Relaxed structures: P-3m1 SnS2(0001) on I-42d CuAlS2(101)

8 cells of SnS2(0001) on 3 of CuAlS2(101), with [1-100] along [11-1]; the film is strained by +1.2% and −1.6% in the plane and +0.4% along its normal. The learned potential PET-MAD placed the film on the substrate, for up to three pairs of terminations. DFT then relaxed up to 6 Å on each side of the interface, with the rest of the substrate held and the rest of the film rigid, and the same atoms of each slab alone.

The interface (24 Al, 24 Cu, 112 S and 32 Sn atoms), relaxed in r2SCAN+rVV10:
192
Lattice="-2.6386 5.8518 0 -13.193 -5.8518 0 0 0 56" pbc="T T F"
S -11.865 -4.226 7.494
S -9.227 1.626 7.494
S -3.95 1.626 7.494
S -11.886 -0.674 8.426
S -6.609 -0.674 8.426
S -3.97 5.178 8.426
Al -10.968 -2.648 8.652
Al -8.329 3.203 8.652
Al -3.052 3.203 8.652
Al -13.182 -4.879 9.131
Al -10.543 0.973 9.131
Al -5.266 0.973 9.131
S -14.42 -3.061 9.835
S -9.143 -3.061 9.835
S -6.504 2.791 9.835
Cu -13.037 -1.278 10.294
Cu -7.759 -1.278 10.294
Cu -5.121 4.574 10.294
S -14.541 0.417 10.948
S -9.264 0.417 10.948
S -3.987 0.417 10.948
Cu -10.596 -3.644 11.498
Cu -7.958 2.208 11.498
Cu -2.68 2.208 11.498
S -11.861 -1.848 12.174
S -6.584 -1.848 12.174
S -3.945 4.004 12.174
Al -10.554 -0.097 12.722
Al -5.277 -0.097 12.722
Al -2.639 5.755 12.722
S -11.839 1.663 13.311
S -6.562 1.664 13.311
S -1.285 1.664 13.311
Al -13.193 -2.428 13.9
Al -7.916 -2.428 13.9
Al -5.277 3.424 13.9
S -14.512 -0.683 14.457
S -9.235 -0.683 14.457
S -3.958 -0.683 14.457
Cu -13.193 1.093 15.077
Cu -7.916 1.093 15.077
Cu -2.639 1.093 15.077
S -11.908 -2.999 15.666
S -9.27 2.853 15.666
S -3.993 2.853 15.666
Cu -10.554 -1.238 16.255
Cu -5.277 -1.238 16.255
Cu -2.639 4.614 16.255
S -11.874 0.538 16.875
S -6.596 0.538 16.875
S -1.319 0.538 16.875
Al -13.193 -3.569 17.433
Al -10.554 2.283 17.433
Al -5.277 2.283 17.433
S -14.477 -1.809 18.021
S -9.2 -1.809 18.021
S -6.562 4.043 18.021
Al -13.193 -0.048 18.61
Al -7.916 -0.048 18.61
Al -2.639 -0.048 18.61
S -11.874 -4.156 19.168
S -9.235 1.696 19.168
S -3.958 1.696 19.168
Cu -10.554 -2.38 19.788
Cu -7.916 3.472 19.788
Cu -2.639 3.472 19.788
S -11.89 -0.618 20.379
S -6.614 -0.611 20.387
S -3.987 5.222 20.378
Cu -13.198 -4.722 20.966
Cu -10.529 1.127 20.994
Cu -5.28 1.161 20.995
S -14.494 -2.914 21.533
S -9.203 -2.919 21.536
S -6.614 2.944 21.592
Al -13.169 -1.209 22.149
Al -7.879 -1.213 22.166
Al -5.263 4.65 22.158
S -14.427 0.579 22.68
S -9.133 0.577 22.725
S -3.842 0.612 22.701
Al -10.478 -3.512 23.299
Al -2.535 2.379 23.334
Al -7.828 2.319 23.408
S -11.845 -1.79 23.914
S -3.942 4.09 23.934
S -6.611 -1.809 23.98
Cu -5.529 0.164 24.032
Cu -10.856 0.229 24.051
Cu -0.281 0.254 24.075
S -9.447 -4.141 25.114
S -1.421 1.816 25.118
S -6.688 1.659 25.151
Cu -12.733 -3.002 25.62
Cu -8.097 -2.455 25.564
Cu -5.113 3.128 25.601
S -11.959 -3.407 27.669
S -8.518 -1.952 27.693
S -14.913 -1.271 27.748
S -5.26 -0.499 27.763
S -11.542 0.178 27.754
S -8.332 1.702 27.773
S -4.918 3.161 27.804
S -2.031 0.873 27.895
Sn -14.008 -3.206 29.249
Sn -10.703 -1.724 29.198
Sn -7.375 -0.26 29.22
Sn -13.651 0.399 29.167
Sn -7.093 3.395 29.232
Sn -4.079 1.139 29.34
Sn -10.336 1.894 29.271
Sn -3.751 4.85 29.362
S -9.833 -3.697 30.618
S -13.032 -5.124 30.715
S -6.521 -2.211 30.719
S -12.783 -1.494 30.686
S -9.477 -0.077 30.707
S -6.202 1.444 30.705
S -3.247 -0.822 30.791
S -2.867 2.88 30.772
S -11.902 -3.452 33.746
S -8.604 -1.989 33.746
S -14.871 -1.258 33.746
S -5.306 -0.526 33.746
S -11.572 0.205 33.746
S -2.007 0.937 33.746
S -8.274 1.668 33.746
S -4.976 3.131 33.746
Sn -13.992 -3.209 35.214
Sn -10.694 -1.746 35.214
Sn -7.396 -0.283 35.214
Sn -13.662 0.448 35.214
Sn -4.097 1.18 35.214
Sn -10.364 1.911 35.214
Sn -7.066 3.374 35.214
Sn -3.768 4.837 35.214
S -13.114 -5.161 36.68
S -9.816 -3.698 36.68
S -6.518 -2.235 36.68
S -12.784 -1.504 36.68
S -3.219 -0.772 36.68
S -9.486 -0.041 36.68
S -6.188 1.422 36.68
S -2.889 2.885 36.68
S -11.902 -3.452 39.696
S -8.604 -1.989 39.696
S -14.871 -1.258 39.696
S -5.306 -0.526 39.696
S -11.572 0.205 39.696
S -2.007 0.937 39.696
S -8.274 1.668 39.696
S -4.976 3.131 39.696
Sn -13.992 -3.209 41.163
Sn -10.694 -1.746 41.163
Sn -7.396 -0.283 41.163
Sn -13.662 0.448 41.163
Sn -4.097 1.18 41.163
Sn -10.364 1.911 41.163
Sn -7.066 3.374 41.163
Sn -3.768 4.837 41.163
S -13.114 -5.161 42.63
S -9.816 -3.698 42.63
S -6.518 -2.235 42.63
S -12.784 -1.504 42.63
S -3.219 -0.772 42.63
S -9.486 -0.041 42.63
S -6.188 1.422 42.63
S -2.889 2.885 42.63
S -11.905 -3.43 45.635
S -8.606 -1.967 45.635
S -14.873 -1.236 45.635
S -5.308 -0.504 45.635
S -11.575 0.227 45.635
S -2.01 0.959 45.635
S -8.276 1.69 45.635
S -4.978 3.153 45.635
Sn -13.992 -3.185 47.101
Sn -10.694 -1.722 47.101
Sn -7.396 -0.259 47.101
Sn -13.662 0.472 47.101
Sn -4.098 1.204 47.101
Sn -10.364 1.935 47.101
Sn -7.066 3.398 47.101
Sn -3.768 4.861 47.101
S -13.114 -5.136 48.568
S -9.816 -3.673 48.568
S -6.518 -2.21 48.568
S -12.784 -1.478 48.568
S -3.219 -0.747 48.568
S -9.486 -0.015 48.568
S -6.188 1.448 48.568
S -2.889 2.911 48.568

The strained slab of P-3m1 SnS2(0001) alone (64 S and 32 Sn atoms), relaxed in r2SCAN+rVV10:
96
Lattice="-2.6386 5.8518 0 -13.193 -5.8518 0 0 0 34.56" pbc="T T F"
S -11.885 -3.449 6.902
S -8.586 -1.989 6.904
S -14.853 -1.256 6.904
S -5.289 -0.526 6.902
S -11.553 0.206 6.903
S -1.991 0.939 6.903
S -8.257 1.669 6.903
S -4.958 3.134 6.901
Sn -13.973 -3.207 8.369
Sn -10.675 -1.744 8.369
Sn -7.376 -0.281 8.368
Sn -13.642 0.451 8.368
Sn -4.078 1.181 8.369
Sn -10.345 1.913 8.37
Sn -7.046 3.377 8.369
Sn -3.748 4.84 8.369
S -13.093 -5.158 9.836
S -9.797 -3.696 9.836
S -6.497 -2.233 9.835
S -12.764 -1.501 9.835
S -3.199 -0.77 9.835
S -9.466 -0.038 9.837
S -6.168 1.425 9.835
S -2.869 2.888 9.835
S -11.89 -3.433 12.837
S -8.591 -1.969 12.837
S -14.858 -1.238 12.837
S -5.293 -0.507 12.837
S -11.56 0.225 12.837
S -1.995 0.956 12.837
S -8.262 1.688 12.837
S -4.963 3.151 12.837
Sn -13.979 -3.189 14.304
Sn -10.681 -1.726 14.304
Sn -7.383 -0.263 14.304
Sn -13.65 0.468 14.304
Sn -4.085 1.2 14.304
Sn -10.351 1.931 14.304
Sn -7.053 3.394 14.304
Sn -3.755 4.857 14.304
S -13.101 -5.141 15.771
S -9.803 -3.678 15.771
S -6.505 -2.215 15.771
S -12.771 -1.484 15.771
S -3.207 -0.752 15.771
S -9.473 -0.021 15.771
S -6.175 1.442 15.771
S -2.877 2.905 15.771
S -11.89 -3.433 18.786
S -8.591 -1.969 18.786
S -14.858 -1.238 18.786
S -5.293 -0.507 18.786
S -11.56 0.225 18.786
S -1.995 0.956 18.786
S -8.262 1.688 18.786
S -4.963 3.151 18.786
Sn -13.979 -3.189 20.254
Sn -10.681 -1.726 20.254
Sn -7.383 -0.263 20.254
Sn -13.65 0.468 20.254
Sn -4.085 1.2 20.254
Sn -10.351 1.931 20.254
Sn -7.053 3.394 20.254
Sn -3.755 4.857 20.254
S -13.101 -5.141 21.721
S -9.803 -3.678 21.721
S -6.505 -2.215 21.721
S -12.771 -1.484 21.721
S -3.207 -0.752 21.721
S -9.473 -0.021 21.721
S -6.175 1.442 21.721
S -2.877 2.905 21.721
S -11.892 -3.411 24.726
S -8.594 -1.948 24.726
S -14.86 -1.216 24.726
S -5.295 -0.485 24.726
S -11.562 0.247 24.726
S -1.997 0.978 24.726
S -8.264 1.71 24.726
S -4.966 3.173 24.726
Sn -13.98 -3.165 26.192
Sn -10.681 -1.702 26.192
Sn -7.383 -0.239 26.192
Sn -13.65 0.492 26.192
Sn -4.085 1.224 26.192
Sn -10.352 1.955 26.192
Sn -7.053 3.418 26.192
Sn -3.755 4.881 26.192
S -13.101 -5.116 27.659
S -9.803 -3.653 27.659
S -6.505 -2.19 27.659
S -12.772 -1.458 27.659
S -3.207 -0.727 27.659
S -9.473 0.005 27.659
S -6.175 1.468 27.659
S -2.877 2.931 27.659

The interface (24 Al, 24 Cu, 112 S and 32 Sn atoms), relaxed in r2SCAN+rVV10:
192
Lattice="-2.6386 5.8518 0 -13.193 -5.8518 0 0 0 56" pbc="T T F"
S -14.845 -1.872 7.237
S -9.568 -1.872 7.237
S -4.291 -1.872 7.237
Cu -13.29 -3.168 7.846
Cu -8.013 -3.168 7.846
Cu -5.374 2.683 7.846
Cu -13.519 -0.597 8.475
Cu -8.242 -0.597 8.475
Cu -2.965 -0.597 8.475
S -11.763 -4.327 8.776
S -9.125 1.525 8.776
S -3.848 1.525 8.776
Al -10.469 -2.465 9.179
Al -7.831 3.387 9.179
Al -2.554 3.387 9.179
S -11.804 -0.74 9.893
S -6.527 -0.74 9.893
S -3.888 5.112 9.893
Al -13.202 -4.789 10.474
Al -10.564 1.062 10.474
Al -5.286 1.062 10.474
S -9.246 -3.051 11.032
S -6.608 2.801 11.032
S -1.331 2.801 11.032
Cu -13.194 -1.281 11.636
Cu -7.917 -1.281 11.636
Cu -5.279 4.571 11.636
S -14.547 0.474 12.231
S -9.27 0.474 12.231
S -3.993 0.474 12.231
Cu -10.554 -3.618 12.82
Cu -7.916 2.234 12.82
Cu -2.639 2.234 12.82
S -11.874 -1.842 13.439
S -6.596 -1.842 13.439
S -3.958 4.01 13.439
Al -10.554 -0.097 13.997
Al -5.277 -0.097 13.997
Al -2.639 5.755 13.997
S -11.839 1.663 14.586
S -6.562 1.664 14.586
S -1.285 1.664 14.586
Al -13.193 -2.428 15.175
Al -7.916 -2.428 15.175
Al -5.277 3.424 15.175
S -14.512 -0.683 15.732
S -9.235 -0.683 15.732
S -3.958 -0.683 15.732
Cu -13.193 1.093 16.352
Cu -7.916 1.093 16.352
Cu -2.639 1.093 16.352
S -11.908 -2.999 16.941
S -9.27 2.853 16.941
S -3.993 2.853 16.941
Cu -10.554 -1.238 17.53
Cu -5.277 -1.238 17.53
Cu -2.639 4.614 17.53
S -11.874 0.538 18.15
S -6.596 0.538 18.15
S -1.319 0.538 18.15
Al -13.193 -3.569 18.707
Al -10.554 2.283 18.707
Al -5.277 2.283 18.707
S -14.477 -1.809 19.296
S -9.2 -1.809 19.296
S -6.562 4.043 19.296
Al -13.178 -0.057 19.887
Al -7.898 -0.058 19.89
Al -2.624 -0.055 19.888
S -11.862 -4.164 20.439
S -9.217 1.691 20.438
S -3.943 1.694 20.44
Cu -10.557 -2.38 21.098
Cu -7.911 3.474 21.105
Cu -2.637 3.479 21.108
S -11.896 -0.597 21.656
S -6.612 -0.594 21.662
S -1.344 -0.59 21.662
Cu -13.057 -4.762 22.322
Cu -10.416 1.081 22.31
Cu -5.143 1.096 22.319
S -14.403 -2.952 22.795
S -9.128 -2.965 22.78
S -6.487 2.904 22.799
Al -7.89 -1.151 23.472
Al -13.166 -1.129 23.479
Al -2.618 -1.119 23.484
Al -10.929 -3.371 23.996
Al -8.293 2.46 23.998
Al -3.015 2.494 24.008
S -14.508 0.514 24.189
S -9.234 0.493 24.174
S -3.963 0.526 24.192
S -11.822 -1.755 25.101
S -6.573 -1.798 25.108
S -3.893 4.128 25.099
S -12.113 -3.585 28.029
S -8.837 -2.1 28.013
S -15.074 -1.377 28.014
S -11.794 0.12 28.021
S -2.223 0.816 28.016
S -8.468 1.56 28.021
S -5.503 -0.611 28.056
S -5.216 3.001 28.059
Sn -13.321 -5.275 29.488
Sn -10.031 -3.808 29.507
Sn -6.731 -2.341 29.469
Sn -12.997 -1.615 29.477
Sn -3.434 -0.883 29.519
Sn -9.702 -0.147 29.472
Sn -6.399 1.316 29.544
Sn -3.097 2.766 29.482
S -14.203 -3.326 30.948
S -10.915 -1.85 30.949
S -10.566 1.804 30.948
S -7.626 -0.41 30.958
S -13.875 0.322 30.962
S -4.288 1.074 30.986
S -7.302 3.266 30.98
S -3.971 4.719 30.952
S -12.114 -3.583 33.983
S -8.815 -2.12 33.983
S -15.082 -1.388 33.983
S -5.517 -0.657 33.983
S -11.784 0.075 33.983
S -2.219 0.806 33.983
S -8.486 1.538 33.983
S -5.187 3 33.983
Sn -13.322 -5.289 35.451
Sn -10.024 -3.826 35.451
Sn -6.726 -2.363 35.451
Sn -12.992 -1.632 35.451
Sn -3.427 -0.9 35.451
Sn -9.694 -0.169 35.451
Sn -6.396 1.294 35.451
Sn -3.098 2.757 35.451
S -14.2 -3.337 36.917
S -10.902 -1.874 36.917
S -7.604 -0.411 36.917
S -13.87 0.32 36.917
S -4.306 1.052 36.917
S -10.572 1.783 36.917
S -7.274 3.246 36.917
S -3.976 4.709 36.917
S -12.114 -3.583 39.933
S -8.815 -2.12 39.933
S -15.082 -1.388 39.933
S -5.517 -0.657 39.933
S -11.784 0.075 39.933
S -2.219 0.806 39.933
S -8.486 1.538 39.933
S -5.187 3 39.933
Sn -13.322 -5.289 41.4
Sn -10.024 -3.826 41.4
Sn -6.726 -2.363 41.4
Sn -12.992 -1.632 41.4
Sn -3.427 -0.9 41.4
Sn -9.694 -0.169 41.4
Sn -6.396 1.294 41.4
Sn -3.098 2.757 41.4
S -14.2 -3.337 42.867
S -10.902 -1.874 42.867
S -7.604 -0.411 42.867
S -13.87 0.32 42.867
S -4.306 1.052 42.867
S -10.572 1.783 42.867
S -7.274 3.246 42.867
S -3.976 4.709 42.867
S -12.111 -3.605 45.872
S -8.813 -2.142 45.872
S -15.08 -1.41 45.872
S -5.515 -0.679 45.872
S -11.782 0.052 45.872
S -2.217 0.784 45.872
S -8.483 1.516 45.872
S -5.185 2.979 45.872
Sn -13.322 -5.313 47.338
Sn -10.024 -3.85 47.338
Sn -6.726 -2.387 47.338
Sn -12.992 -1.656 47.338
Sn -3.427 -0.924 47.338
Sn -9.694 -0.193 47.338
Sn -6.396 1.27 47.338
Sn -3.098 2.733 47.338
S -14.2 -3.363 48.805
S -10.902 -1.9 48.805
S -7.604 -0.437 48.805
S -13.87 0.295 48.805
S -4.306 1.026 48.805
S -10.572 1.758 48.805
S -7.274 3.221 48.805
S -3.976 4.684 48.805
